Relaxed surfaces of ZnTe (P4/nmm)

Miller indices refer to the conventional cell with roughly a = 4.2 Å, c = 6.2 Å. A slab's termination, or an adsorbate's site, needn't be the most stable one. Unless it was free, the lattice is the bulk crystal's, which may come from another functional.

A (001) slab (6 Te and 6 Zn atoms), relaxed in r2SCAN+D4:
12
Lattice="4.2483 0 0 0 4.2483 0 0 0 29.9838" pbc="T T F"
Te 2.124 0 7.119
Zn 0 0 8.783
Zn 2.124 2.124 8.783
Te 0 2.124 10.441
Te 2.124 0 13.333
Zn 0 0 14.992
Zn 2.124 2.124 14.992
Te 0 2.124 16.651
Te 2.124 0 19.543
Zn 0 0 21.201
Zn 2.124 2.124 21.201
Te 0 2.124 22.864
